Relaxed point defects in MgBeTe2 (I-42d)

Each is one defect in a periodic cell, named by the atoms that it adds and removes. Nearby atoms may have rearranged, and its site needn't be the most stable one. Unless it was free, the lattice is the bulk crystal's, which may come from another functional.

P in place of one Te atom (Be24Mg24PTe47, charge -1), relaxed in r2SCAN:
96
Lattice="-9.2205 -9.2205 -5.8752 9.2205 -9.2205 -5.8752 6.147 -6.147 11.7503" pbc="T T T"
P 1.851 -16.905 -10.284
Mg 0.224 -15.536 -8.993
Te 1.536 -19.657 -7.395
Te 1.52 -13.59 -7.371
Te -4.608 -13.566 -7.348
Mg 3.051 -21.472 -5.922
Be 0 -18.433 -5.905
Mg -3.045 -15.373 -5.911
Mg 3.089 -15.358 -5.908
Be -6.146 -12.276 -5.886
Be 0.007 -12.315 -5.894
Be 6.176 -12.265 -5.87
Mg 3.083 -9.221 -5.877
Mg -8.999 -9.052 -5.7
Te 4.871 -19.984 -4.415
Te 1.275 -16.894 -4.417
Te -1.277 -13.825 -4.405
Te 4.893 -13.818 -4.411
Te 1.274 -10.764 -4.416
Te -4.914 -10.725 -4.416
Te 7.466 -10.712 -4.439
Te -1.274 -7.685 -4.41
Te 4.881 -7.683 -4.406
Be -6.296 -9.017 -3.13
Mg -3.111 -12.27 -2.968
Mg 3.075 -18.437 -2.948
Be 0.002 -15.364 -2.944
Be 6.152 -15.366 -2.939
Mg 3.084 -12.293 -2.942
Mg 9.22 -12.263 -2.942
Be -0.004 -9.227 -2.945
Be 6.181 -9.219 -2.946
Mg 3.08 -6.15 -2.938
Mg -3.093 -6.139 -2.934
Te -1.533 -16.641 -1.47
Te 4.619 -16.642 -1.467
Te 1.54 -14.094 -1.467
Te 7.692 -14.092 -1.471
Te -1.547 -10.496 -1.476
Te 4.623 -10.489 -1.474
Te 1.536 -7.958 -1.471
Te -4.631 -7.949 -1.506
Te 7.723 -7.925 -1.512
Te -1.531 -4.343 -1.467
Te 4.645 -22.811 -1.432
Be 3.106 -21.516 0.005
Mg 6.144 -18.473 0.003
Mg 0.01 -18.443 0.001
Be 3.078 -15.373 0.001
Be 9.228 -15.369 0
Mg -0.012 -12.296 0.005
Mg 6.15 -12.296 0.002
Be -3.101 -9.21 -0.023
Be 3.078 -9.226 0.001
Mg -0.002 -6.151 0.008
Te 4.391 -20.024 1.501
Te 1.818 -16.917 1.471
Te 7.954 -16.908 1.466
Te -1.803 -13.842 1.477
Te 4.339 -13.828 1.476
Te 10.508 -13.822 1.462
Te 1.797 -10.758 1.476
Te 7.956 -10.751 1.464
Te -1.806 -7.697 1.471
Te 4.356 -7.679 1.458
Te 1.804 -4.608 1.467
Be 3.1 -18.47 2.93
Be 9.224 -18.461 2.945
Mg 6.149 -15.373 2.934
Be 9.232 -12.289 2.934
Mg 6.145 -9.226 2.938
Be 3.072 -6.149 2.934
Mg 0.011 -15.381 2.968
Mg 12.32 -15.355 2.96
Be -3.083 -12.298 2.957
Be 3.046 -12.31 2.964
Mg -0.031 -9.262 2.976
Te 4.615 -17.176 4.405
Te 10.763 -17.169 4.403
Te 1.51 -13.567 4.441
Te 7.688 -13.561 4.404
Te -1.543 -11.077 4.449
Te 4.601 -11.023 4.413
Te 10.772 -11.025 4.409
Te 1.535 -7.432 4.399
Te 4.606 -4.872 4.403
Mg 3.053 -15.377 5.866
Be 6.147 -12.292 5.879
Mg 3.036 -9.248 5.904
Be 6.143 -6.146 5.875
Be -0.157 -12.498 6.06
Te 1.23 -10.793 7.348
Te 7.422 -10.75 7.35
Te 4.869 -7.69 7.337
Be 6.151 -9.203 8.828
Te 7.662 -7.929 10.307

P in place of one Te atom (Be24Mg24PTe47, charge +1), loosely relaxed in r2SCAN:
96
Lattice="-9.2205 -9.2205 -5.8752 9.2205 -9.2205 -5.8752 6.147 -6.147 11.7503" pbc="T T T"
P 2.383 -16.305 -10.028
Mg 0.225 -15.346 -8.891
Te 1.578 -19.518 -7.444
Te -4.598 -13.55 -7.304
Te 1.475 -13.536 -7.184
Mg 3.018 -21.427 -5.938
Be 0.005 -18.383 -5.898
Mg -3.03 -15.357 -5.869
Mg -3.057 -9.224 -5.877
Mg 3.068 -9.226 -5.868
Mg 3.08 -15.343 -5.787
Be -6.106 -12.275 -5.809
Be -0.054 -12.262 -5.769
Be 6.132 -12.314 -5.838
Te 4.859 -19.997 -4.393
Te 1.251 -16.883 -4.37
Te 1.28 -10.742 -4.355
Te -4.903 -10.639 -4.381
Te -1.255 -7.696 -4.39
Te 4.868 -7.678 -4.399
Te -1.317 -13.802 -4.324
Te 4.89 -13.816 -4.344
Te 7.388 -10.783 -4.333
Be -6.033 -8.848 -3.016
Mg 3.078 -18.42 -2.926
Be -0.018 -15.355 -2.896
Be 6.184 -15.357 -2.9
Mg 3.08 -12.276 -2.88
Mg -3.136 -12.238 -2.9
Mg 9.278 -12.248 -2.875
Be 0.018 -9.214 -2.894
Be 6.15 -9.161 -2.904
Mg 3.085 -6.134 -2.903
Mg -2.969 -6.237 -2.796
Te 4.639 -16.636 -1.46
Te 7.758 -7.87 -1.54
Te 4.605 -22.769 -1.441
Te -1.554 -16.647 -1.44
Te 1.544 -14.107 -1.439
Te 7.724 -14.091 -1.439
Te -1.528 -10.493 -1.438
Te 4.638 -10.456 -1.438
Te 1.544 -7.93 -1.438
Te -1.512 -4.326 -1.428
Te -4.536 -7.93 -1.313
Be 3.065 -21.491 0.047
Mg 6.134 -18.455 0.015
Mg 0.011 -18.444 0.008
Be 3.093 -15.379 0.01
Be 9.225 -15.376 0.045
Mg -0.005 -12.314 0.013
Mg 6.17 -12.282 0.014
Be 3.086 -9.203 0.02
Be -3.023 -9.257 0.082
Mg 0.029 -6.142 0.053
Te 4.389 -20.01 1.51
Te 7.957 -16.95 1.5
Te 1.847 -16.944 1.468
Te -1.825 -13.861 1.475
Te 4.365 -13.837 1.469
Te 10.493 -13.797 1.462
Te 1.817 -10.765 1.464
Te 7.965 -10.721 1.463
Te -1.772 -7.685 1.52
Te 4.365 -7.675 1.484
Te 1.824 -4.595 1.52
Mg 0.025 -15.401 2.871
Mg 12.259 -15.343 2.923
Be -3.09 -12.312 2.912
Be 3.079 -12.305 2.908
Be 9.225 -12.263 2.94
Mg 0.02 -9.248 2.941
Be 3.109 -18.458 2.974
Mg 6.16 -15.371 2.957
Mg 6.143 -9.229 2.958
Be 3.101 -6.165 2.97
Be 9.094 -18.456 3.089
Te 1.552 -13.61 4.349
Te 4.625 -17.166 4.43
Te 10.77 -17.201 4.402
Te 7.696 -13.551 4.412
Te 4.591 -11.059 4.438
Te -1.561 -11.046 4.38
Te 10.772 -11.017 4.418
Te 4.576 -4.863 4.443
Te 1.529 -7.461 4.461
Be -0.158 -12.541 5.67
Mg 3.087 -9.262 5.85
Be 6.163 -12.308 5.905
Be 6.116 -6.157 5.874
Te 7.426 -10.758 7.36
Te 4.84 -7.714 7.372
Te 0.954 -11.159 7.663
Be 6.154 -9.234 8.821
Te 7.734 -7.954 10.288
Mg 5.885 -6.39 11.525
